Relaxed structures from a DFT study of the etch step (*O)2(*SiH)SiH + H2O2(g) → (*O)2SiH(OH) + *SiH(OH) (H2O2 breaking the Si-Si dimer bond; O inserted in two of its back bonds) on Si(100)-(2×1), with one H on each dimer atom

They can include metastable forms and reference structures, such as a clean host or a free molecule. Learned potentials proposed many of the starting structures, and made any amorphous part.

A slab (H26O4Si56), relaxed in r2SCAN+rVV10 with the first 32 atoms held:
86
Lattice="10.8715 0 0 0 10.8715 0 0 0 25" pbc="T T F"
H 0.806 0.806 6.005
H 6.239 0.804 6
H 1.912 1.912 6.005
H 7.35 1.914 6
H 3.524 3.524 6.005
H 8.957 3.522 6
H 4.63 4.63 6.005
H 10.068 4.632 6
H 0.804 6.239 6
H 6.242 6.242 6.005
H 7.348 7.348 6.005
H 1.914 7.35 6
H 3.522 8.957 6
H 8.959 8.959 6.005
H 4.632 10.068 6
H 10.066 10.066 6.005
Si 0 0 6.928
Si 5.436 0 6.928
Si 2.718 2.718 6.928
Si 8.154 2.718 6.928
Si 0 5.436 6.928
Si 5.436 5.436 6.928
Si 2.718 8.154 6.928
Si 8.154 8.154 6.928
Si 4.077 1.359 8.287
Si 9.513 1.359 8.287
Si 1.359 4.077 8.287
Si 6.795 4.077 8.287
Si 4.077 6.795 8.287
Si 9.513 6.795 8.287
Si 1.359 9.513 8.287
Si 6.795 9.513 8.287
Si 2.728 0.009 9.644
Si 8.124 0.025 9.639
Si 5.438 2.703 9.644
Si 8.189 5.408 9.646
Si 2.695 5.453 9.646
Si 0.039 8.102 9.636
Si 5.416 8.177 9.638
Si 10.856 2.741 9.652
Si 4.058 4.076 10.943
Si 6.799 6.789 10.911
Si 9.518 9.489 10.869
Si 1.37 1.394 10.965
Si 4.081 9.546 11.044
Si 6.772 1.368 11.069
Si 9.534 4.077 11.099
Si 1.369 6.769 11.102
Si 5.44 5.427 12.229
Si 8.169 8.149 12.208
Si 10.866 10.834 12.185
Si 2.716 2.768 12.34
Si 2.738 8.19 12.424
Si 5.416 0.015 12.481
Si 8.13 2.724 12.456
Si 0.023 5.414 12.551
Si 9.463 1.155 13.613
Si 4.266 6.876 13.645
Si 6.717 4.151 13.73
Si 9.432 6.867 13.715
Si 6.889 9.452 13.673
Si 1.27 9.556 13.685
Si 3.995 1.431 13.781
Si 1.241 3.82 13.884
O 3.407 6.027 14.746
Si 2.152 0.46 14.924
Si 0.29 1.978 14.89
Si 7.653 5.951 14.941
Si 6.021 7.711 14.913
Si 10.361 8.647 14.931
Si 8.632 10.315 14.923
Si 5.085 3.094 15.055
O 1.92 4.175 15.38
Si 3.443 4.704 15.7
H 2.494 0.048 16.325
H 10.742 2.387 16.262
H 5.716 2.517 16.279
H 8.032 5.581 16.336
H 5.564 8.087 16.284
H 10.756 8.283 16.323
H 8.257 10.757 16.298
H 3.55 5.143 17.104
H 1.462 3.34 17.281
H 3.074 1.657 17.374
O 3.177 2.607 17.543
O 1.868 2.937 18.068

A slab (H26O4Si56), relaxed in r2SCAN+rVV10 with the first 32 atoms held:
86
Lattice="10.8715 0 0 0 10.8715 0 0 0 25" pbc="T T F"
H 0.806 0.806 6.005
H 6.239 0.804 6
H 1.912 1.912 6.005
H 7.35 1.914 6
H 3.524 3.524 6.005
H 8.957 3.522 6
H 4.63 4.63 6.005
H 10.068 4.632 6
H 0.804 6.239 6
H 6.242 6.242 6.005
H 7.348 7.348 6.005
H 1.914 7.35 6
H 3.522 8.957 6
H 8.959 8.959 6.005
H 4.632 10.068 6
H 10.066 10.066 6.005
Si 0 0 6.928
Si 5.436 0 6.928
Si 2.718 2.718 6.928
Si 8.154 2.718 6.928
Si 0 5.436 6.928
Si 5.436 5.436 6.928
Si 2.718 8.154 6.928
Si 8.154 8.154 6.928
Si 4.077 1.359 8.287
Si 9.513 1.359 8.287
Si 1.359 4.077 8.287
Si 6.795 4.077 8.287
Si 4.077 6.795 8.287
Si 9.513 6.795 8.287
Si 1.359 9.513 8.287
Si 6.795 9.513 8.287
Si 2.732 0 9.647
Si 8.124 0.027 9.638
Si 5.444 2.704 9.643
Si 10.854 2.741 9.65
Si 8.176 5.413 9.647
Si 2.698 5.451 9.644
Si 0.041 8.106 9.635
Si 5.415 8.176 9.642
Si 4.064 4.076 10.94
Si 6.788 6.788 10.926
Si 9.521 9.495 10.867
Si 1.37 1.389 10.957
Si 6.778 1.372 11.071
Si 9.516 4.074 11.086
Si 1.371 6.769 11.095
Si 4.081 9.534 11.059
Si 8.176 8.153 12.202
Si 10.864 10.843 12.189
Si 2.726 2.755 12.322
Si 5.424 5.424 12.254
Si 2.736 8.169 12.444
Si 5.422 0.021 12.478
Si 8.131 2.728 12.473
Si 0.006 5.411 12.514
Si 9.494 1.182 13.642
Si 4.296 6.901 13.69
Si 9.44 6.868 13.706
Si 6.928 9.49 13.657
Si 1.275 9.564 13.675
Si 3.998 1.426 13.783
Si 1.243 3.834 13.824
Si 6.71 4.153 13.751
Si 2.183 0.435 14.939
Si 0.351 1.993 14.896
Si 7.661 5.966 14.937
Si 6.072 7.763 14.896
Si 10.374 8.646 14.923
Si 8.662 10.33 14.927
O 3.593 6.139 14.959
Si 5.07 3.09 15.07
O 1.915 4.332 15.261
Si 3.434 4.71 15.715
H 10.843 2.435 16.276
H 5.681 2.527 16.311
H 8.04 5.606 16.336
H 5.596 8.125 16.264
H 10.766 8.272 16.314
H 8.266 10.746 16.304
H 2.516 10.862 16.32
H 3.475 5.041 17.165
O 2.833 2.545 17.36
H 1.873 2.668 17.427
H 3.569 3.813 18.541
O 3.274 2.899 18.69

A slab (H26O4Si56), relaxed in r2SCAN+rVV10 with the first 32 atoms held:
86
Lattice="10.8715 0 0 0 10.8715 0 0 0 25" pbc="T T F"
H 0.806 0.806 6.005
H 6.239 0.804 6
H 1.912 1.912 6.005
H 7.35 1.914 6
H 3.524 3.524 6.005
H 8.957 3.522 6
H 4.63 4.63 6.005
H 10.068 4.632 6
H 0.804 6.239 6
H 6.242 6.242 6.005
H 7.348 7.348 6.005
H 1.914 7.35 6
H 3.522 8.957 6
H 8.959 8.959 6.005
H 4.632 10.068 6
H 10.066 10.066 6.005
Si 0 0 6.928
Si 5.436 0 6.928
Si 2.718 2.718 6.928
Si 8.154 2.718 6.928
Si 0 5.436 6.928
Si 5.436 5.436 6.928
Si 2.718 8.154 6.928
Si 8.154 8.154 6.928
Si 4.077 1.359 8.287
Si 9.513 1.359 8.287
Si 1.359 4.077 8.287
Si 6.795 4.077 8.287
Si 4.077 6.795 8.287
Si 9.513 6.795 8.287
Si 1.359 9.513 8.287
Si 6.795 9.513 8.287
Si 8.124 0.028 9.637
Si 5.445 2.705 9.643
Si 10.853 2.741 9.649
Si 8.173 5.415 9.648
Si 2.698 5.452 9.643
Si 0.043 8.107 9.634
Si 5.415 8.174 9.644
Si 2.734 10.868 9.647
Si 4.066 4.079 10.938
Si 6.782 6.786 10.934
Si 9.522 9.495 10.866
Si 1.37 1.385 10.951
Si 6.78 1.375 11.07
Si 9.514 4.075 11.084
Si 1.372 6.77 11.095
Si 4.081 9.529 11.064
Si 8.177 8.154 12.2
Si 10.864 10.844 12.189
Si 2.724 2.756 12.308
Si 5.417 5.424 12.268
Si 5.425 0.022 12.474
Si 8.131 2.729 12.474
Si 0.006 5.413 12.507
Si 2.74 8.16 12.455
Si 9.504 1.193 13.642
Si 4.299 6.898 13.72
Si 9.442 6.868 13.703
Si 6.936 9.499 13.653
Si 1.27 9.555 13.674
Si 4.007 1.44 13.769
Si 1.252 3.842 13.811
Si 6.709 4.152 13.757
Si 2.172 0.456 14.897
Si 0.349 2.021 14.905
Si 7.664 5.968 14.937
Si 6.086 7.775 14.896
Si 10.369 8.647 14.925
Si 8.667 10.34 14.926
O 3.647 6.163 15.031
Si 5.068 3.093 15.081
O 1.94 4.359 15.221
Si 3.436 4.719 15.753
H 2.522 0.015 16.291
H 10.853 2.443 16.287
H 5.697 2.49 16.292
H 8.05 5.613 16.335
H 5.615 8.147 16.263
H 10.765 8.273 16.315
H 8.271 10.752 16.304
H 3.43 4.971 17.206
H 2.785 1.516 17.324
O 2.849 2.468 17.508
O 3.898 2.481 18.512
H 3.394 2.795 19.274

A slab (H26O4Si56), relaxed in r2SCAN+rVV10 with the first 32 atoms held:
86
Lattice="10.8715 0 0 0 10.8715 0 0 0 25" pbc="T T F"
H 0.806 0.806 6.005
H 6.239 0.804 6
H 1.912 1.912 6.005
H 7.35 1.914 6
H 3.524 3.524 6.005
H 8.957 3.522 6
H 4.63 4.63 6.005
H 10.068 4.632 6
H 0.804 6.239 6
H 6.242 6.242 6.005
H 7.348 7.348 6.005
H 1.914 7.35 6
H 3.522 8.957 6
H 8.959 8.959 6.005
H 4.632 10.068 6
H 10.066 10.066 6.005
Si 0 0 6.928
Si 5.436 0 6.928
Si 2.718 2.718 6.928
Si 8.154 2.718 6.928
Si 0 5.436 6.928
Si 5.436 5.436 6.928
Si 2.718 8.154 6.928
Si 8.154 8.154 6.928
Si 4.077 1.359 8.287
Si 9.513 1.359 8.287
Si 1.359 4.077 8.287
Si 6.795 4.077 8.287
Si 4.077 6.795 8.287
Si 9.513 6.795 8.287
Si 1.359 9.513 8.287
Si 6.795 9.513 8.287
Si 8.127 0.031 9.638
Si 5.45 2.713 9.645
Si 10.848 2.738 9.64
Si 8.147 5.425 9.644
Si 2.704 5.456 9.645
Si 0.051 8.113 9.636
Si 2.743 10.843 9.647
Si 5.412 8.17 9.651
Si 1.367 1.362 10.919
Si 4.081 4.094 10.945
Si 9.533 9.507 10.867
Si 9.479 4.071 11.048
Si 6.761 6.784 10.961
Si 6.782 1.377 11.072
Si 1.388 6.783 11.097
Si 4.078 9.5 11.094
Si 2.73 2.724 12.244
Si 8.185 8.163 12.185
Si 0.004 10.853 12.203
Si 5.397 5.434 12.336
Si 10.843 5.415 12.421
Si 5.427 0.023 12.467
Si 8.132 2.734 12.483
Si 2.745 8.135 12.536
Si 6.983 9.545 13.631
Si 9.554 1.243 13.663
Si 4.001 1.441 13.744
Si 1.257 3.874 13.661
Si 9.466 6.877 13.668
Si 1.287 9.587 13.707
Si 6.722 4.154 13.793
Si 4.331 6.909 13.864
Si 2.194 0.494 14.937
Si 0.417 2.106 14.9
O 2.036 4.678 14.853
Si 7.714 5.986 14.929
Si 6.178 7.83 14.902
Si 10.38 8.651 14.919
Si 8.706 10.374 14.923
Si 5.044 3.085 15.07
O 3.9 6.234 15.327
Si 3.415 4.72 15.715
H 2.556 0.115 16.335
H 5.612 2.47 16.307
H 0.05 2.577 16.269
H 8.219 5.657 16.301
H 5.76 8.224 16.285
H 10.75 8.255 16.31
H 8.282 10.759 16.301
H 3.054 4.643 17.145
O 5.667 5.406 17.199
H 5.454 6.331 17.396
H 7.359 5.025 17.911
O 6.483 5.029 18.329

A slab (H26O4Si56), relaxed in r2SCAN+rVV10 with the first 32 atoms held:
86
Lattice="10.8715 0 0 0 10.8715 0 0 0 25" pbc="T T F"
H 0.806 0.806 6.005
H 6.239 0.804 6
H 1.912 1.912 6.005
H 7.35 1.914 6
H 3.524 3.524 6.005
H 8.957 3.522 6
H 4.63 4.63 6.005
H 10.068 4.632 6
H 0.804 6.239 6
H 6.242 6.242 6.005
H 7.348 7.348 6.005
H 1.914 7.35 6
H 3.522 8.957 6
H 8.959 8.959 6.005
H 4.632 10.068 6
H 10.066 10.066 6.005
Si 0 0 6.928
Si 5.436 0 6.928
Si 2.718 2.718 6.928
Si 8.154 2.718 6.928
Si 0 5.436 6.928
Si 5.436 5.436 6.928
Si 2.718 8.154 6.928
Si 8.154 8.154 6.928
Si 4.077 1.359 8.287
Si 9.513 1.359 8.287
Si 1.359 4.077 8.287
Si 6.795 4.077 8.287
Si 4.077 6.795 8.287
Si 9.513 6.795 8.287
Si 1.359 9.513 8.287
Si 6.795 9.513 8.287
Si 8.132 0.023 9.637
Si 0.003 2.726 9.641
Si 5.449 2.699 9.648
Si 8.147 5.426 9.62
Si 2.701 5.454 9.644
Si 0.041 8.116 9.637
Si 5.41 8.168 9.645
Si 2.73 0.005 9.676
Si 4.073 4.082 10.941
Si 6.784 6.789 10.94
Si 9.538 9.514 10.885
Si 1.403 1.433 11.014
Si 9.477 4.058 10.987
Si 6.783 1.353 11.069
Si 1.367 6.772 11.089
Si 4.064 9.488 11.078
Si 8.166 8.174 12.2
Si 0.03 10.853 12.216
Si 5.446 5.392 12.275
Si 8.184 2.708 12.427
Si 2.743 2.856 12.408
Si 10.779 5.411 12.379
Si 2.734 8.114 12.516
Si 5.408 10.868 12.453
Si 9.57 1.233 13.668
Si 6.796 4.116 13.72
Si 9.438 6.875 13.671
Si 6.914 9.496 13.666
Si 1.294 9.568 13.725
Si 4.03 1.424 13.764
Si 1.136 4.001 13.799
Si 4.312 6.799 13.764
Si 0.435 2.09 14.941
Si 7.698 5.947 14.931
Si 6.091 7.739 14.919
Si 10.35 8.656 14.915
Si 8.668 10.366 14.912
Si 2.215 0.476 14.954
O 3.75 5.879 15.042
Si 5.521 2.681 15.086
O 1.36 5.048 15.059
H 6.43 1.73 15.787
H 4.628 4.493 15.933
Si 2.406 5.859 15.98
H 0.032 2.476 16.325
O 4.763 3.586 16.254
H 8.106 5.588 16.321
H 1.919 7.214 16.251
H 5.637 8.091 16.298
H 10.667 8.285 16.323
H 8.286 10.746 16.302
H 2.562 0.095 16.355
H 3.191 4.333 17.426
O 2.71 5.17 17.407

A slab (H26O4Si56), relaxed in r2SCAN+rVV10 with the first 32 atoms held:
86
Lattice="10.8715 0 0 0 10.8715 0 0 0 25" pbc="T T F"
H 0.806 0.806 6.005
H 6.239 0.804 6
H 1.912 1.912 6.005
H 7.35 1.914 6
H 3.524 3.524 6.005
H 8.957 3.522 6
H 4.63 4.63 6.005
H 10.068 4.632 6
H 0.804 6.239 6
H 6.242 6.242 6.005
H 7.348 7.348 6.005
H 1.914 7.35 6
H 3.522 8.957 6
H 8.959 8.959 6.005
H 4.632 10.068 6
H 10.066 10.066 6.005
Si 0 0 6.928
Si 5.436 0 6.928
Si 2.718 2.718 6.928
Si 8.154 2.718 6.928
Si 0 5.436 6.928
Si 5.436 5.436 6.928
Si 2.718 8.154 6.928
Si 8.154 8.154 6.928
Si 4.077 1.359 8.287
Si 9.513 1.359 8.287
Si 1.359 4.077 8.287
Si 6.795 4.077 8.287
Si 4.077 6.795 8.287
Si 9.513 6.795 8.287
Si 1.359 9.513 8.287
Si 6.795 9.513 8.287
Si 8.131 0.024 9.64
Si 0.004 2.724 9.642
Si 5.448 2.698 9.649
Si 8.151 5.424 9.614
Si 2.699 5.455 9.644
Si 0.038 8.118 9.638
Si 5.411 8.169 9.643
Si 2.732 0.004 9.678
Si 4.073 4.084 10.939
Si 6.797 6.794 10.926
Si 9.538 9.517 10.891
Si 1.407 1.435 11.016
Si 9.469 4.05 10.984
Si 6.781 1.355 11.076
Si 1.363 6.772 11.088
Si 4.064 9.484 11.082
Si 5.458 5.403 12.249
Si 8.163 8.177 12.206
Si 0.033 10.857 12.22
Si 8.177 2.712 12.441
Si 2.736 2.871 12.413
Si 10.766 5.408 12.367
Si 2.738 8.104 12.518
Si 5.405 10.867 12.46
Si 9.571 1.229 13.678
Si 6.779 4.137 13.725
Si 9.437 6.87 13.669
Si 6.911 9.492 13.682
Si 1.302 9.565 13.721
Si 4.009 1.426 13.769
Si 1.123 4.016 13.797
Si 4.31 6.766 13.752
Si 0.433 2.102 14.949
Si 7.689 5.96 14.934
Si 6.066 7.733 14.923
Si 10.373 8.633 14.913
Si 8.687 10.343 14.919
Si 2.203 0.476 14.967
Si 5.633 2.552 15.038
O 1.346 5.111 15.017
O 3.792 5.754 14.954
H 6.68 1.537 15.372
Si 2.539 5.628 15.986
H 0.026 2.482 16.334
H 8.096 5.59 16.324
H 5.619 8.08 16.305
H 10.719 8.242 16.31
H 8.318 10.717 16.315
H 2.56 0.094 16.365
O 5.04 3.096 16.507
H 2.136 6.923 16.554
H 3.603 3.967 16.995
H 5.712 3.32 17.158
O 2.892 4.608 17.18

A slab (H26O4Si56), relaxed in r2SCAN+rVV10 with the first 32 atoms held:
86
Lattice="10.8715 0 0 0 10.8715 0 0 0 25" pbc="T T F"
H 0.806 0.806 6.005
H 6.239 0.804 6
H 1.912 1.912 6.005
H 7.35 1.914 6
H 3.524 3.524 6.005
H 8.957 3.522 6
H 4.63 4.63 6.005
H 10.068 4.632 6
H 0.804 6.239 6
H 6.242 6.242 6.005
H 7.348 7.348 6.005
H 1.914 7.35 6
H 3.522 8.957 6
H 8.959 8.959 6.005
H 4.632 10.068 6
H 10.066 10.066 6.005
Si 0 0 6.928
Si 5.436 0 6.928
Si 2.718 2.718 6.928
Si 8.154 2.718 6.928
Si 0 5.436 6.928
Si 5.436 5.436 6.928
Si 2.718 8.154 6.928
Si 8.154 8.154 6.928
Si 4.077 1.359 8.287
Si 9.513 1.359 8.287
Si 1.359 4.077 8.287
Si 6.795 4.077 8.287
Si 4.077 6.795 8.287
Si 9.513 6.795 8.287
Si 1.359 9.513 8.287
Si 6.795 9.513 8.287
Si 8.129 0.026 9.64
Si 0.002 2.726 9.645
Si 5.447 2.697 9.648
Si 8.157 5.421 9.616
Si 2.7 5.453 9.644
Si 0.037 8.117 9.637
Si 5.412 8.168 9.642
Si 2.73 0.007 9.676
Si 4.071 4.082 10.941
Si 6.799 6.793 10.923
Si 9.535 9.516 10.887
Si 1.405 1.435 11.018
Si 9.472 4.05 10.998
Si 6.78 1.357 11.077
Si 1.362 6.77 11.086
Si 4.068 9.492 11.074
Si 5.47 5.393 12.244
Si 8.162 8.177 12.204
Si 0.028 10.855 12.216
Si 8.164 2.716 12.45
Si 2.743 2.861 12.417
Si 10.774 5.411 12.383
Si 5.402 0.001 12.461
Si 2.737 8.114 12.5
Si 9.555 1.22 13.671
Si 6.76 4.125 13.747
Si 4.321 6.783 13.713
Si 9.429 6.869 13.672
Si 6.905 9.492 13.678
Si 1.298 9.563 13.715
Si 4.025 1.433 13.781
Si 1.119 3.989 13.801
Si 0.42 2.075 14.94
O 3.759 5.771 14.91
Si 7.686 5.951 14.937
Si 6.067 7.728 14.915
Si 10.365 8.637 14.907
Si 8.675 10.342 14.92
Si 2.208 0.47 14.954
Si 5.601 2.582 15.117
O 1.342 5.015 15.096
H 6.643 1.565 15.442
Si 2.514 5.718 15.933
H 0.022 2.468 16.324
H 8.101 5.603 16.328
H 5.594 8.075 16.29
H 10.712 8.25 16.307
H 8.311 10.716 16.316
H 2.549 0.083 16.356
H 2.117 7.045 16.431
O 5.099 3.112 16.581
H 4.316 3.675 16.687
O 2.926 4.742 17.187
H 3.133 5.14 18.035

A slab (H26O4Si56), relaxed in r2SCAN+rVV10 with the first 32 atoms held:
86
Lattice="10.8715 0 0 0 10.8715 0 0 0 25" pbc="T T F"
H 0.806 0.806 6.006
H 6.239 0.804 6
H 1.912 1.912 6.006
H 7.35 1.914 6
H 3.524 3.524 6.006
H 8.957 3.522 6
H 4.63 4.63 6.006
H 10.068 4.632 6
H 0.804 6.239 6
H 6.242 6.242 6.006
H 7.348 7.348 6.006
H 1.914 7.35 6
H 3.522 8.957 6
H 8.959 8.959 6.006
H 4.632 10.068 6
H 10.066 10.066 6.006
Si 0 0 6.928
Si 5.436 0 6.928
Si 2.718 2.718 6.928
Si 8.154 2.718 6.928
Si 0 5.436 6.928
Si 5.436 5.436 6.928
Si 2.718 8.154 6.928
Si 8.154 8.154 6.928
Si 4.077 1.359 8.287
Si 9.513 1.359 8.287
Si 1.359 4.077 8.287
Si 6.795 4.077 8.287
Si 4.077 6.795 8.287
Si 9.513 6.795 8.287
Si 1.359 9.513 8.287
Si 6.795 9.513 8.287
Si 8.129 0.027 9.64
Si 0.003 2.725 9.644
Si 5.448 2.698 9.649
Si 8.154 5.423 9.615
Si 2.701 5.454 9.644
Si 0.038 8.119 9.638
Si 5.412 8.169 9.642
Si 2.731 0.006 9.677
Si 4.073 4.084 10.941
Si 6.798 6.793 10.925
Si 9.536 9.517 10.888
Si 1.406 1.436 11.018
Si 9.468 4.048 10.991
Si 6.78 1.356 11.078
Si 1.364 6.771 11.085
Si 4.068 9.49 11.078
Si 5.47 5.394 12.248
Si 8.162 8.178 12.203
Si 0.03 10.856 12.217
Si 8.167 2.717 12.448
Si 2.745 2.863 12.417
Si 10.767 5.411 12.371
Si 5.401 0.002 12.462
Si 2.739 8.11 12.506
Si 9.556 1.221 13.672
Si 6.766 4.127 13.747
Si 4.325 6.78 13.724
Si 9.43 6.87 13.668
Si 6.906 9.492 13.677
Si 1.3 9.563 13.716
Si 4.029 1.439 13.782
Si 1.115 3.995 13.788
Si 0.428 2.079 14.933
O 3.775 5.764 14.926
Si 7.69 5.953 14.937
Si 6.071 7.731 14.921
Si 10.367 8.635 14.906
Si 8.678 10.341 14.92
Si 2.214 0.471 14.951
Si 5.621 2.572 15.115
O 1.319 5.051 15.066
H 6.662 1.542 15.401
Si 2.514 5.697 15.922
H 0.036 2.478 16.32
H 8.106 5.603 16.327
H 5.604 8.082 16.296
H 10.713 8.247 16.305
H 8.314 10.713 16.317
H 2.549 0.091 16.356
H 2.1 7.006 16.45
O 5.155 3.081 16.595
H 4.409 3.689 16.725
O 3.012 4.71 17.135
H 2.375 4.392 17.779
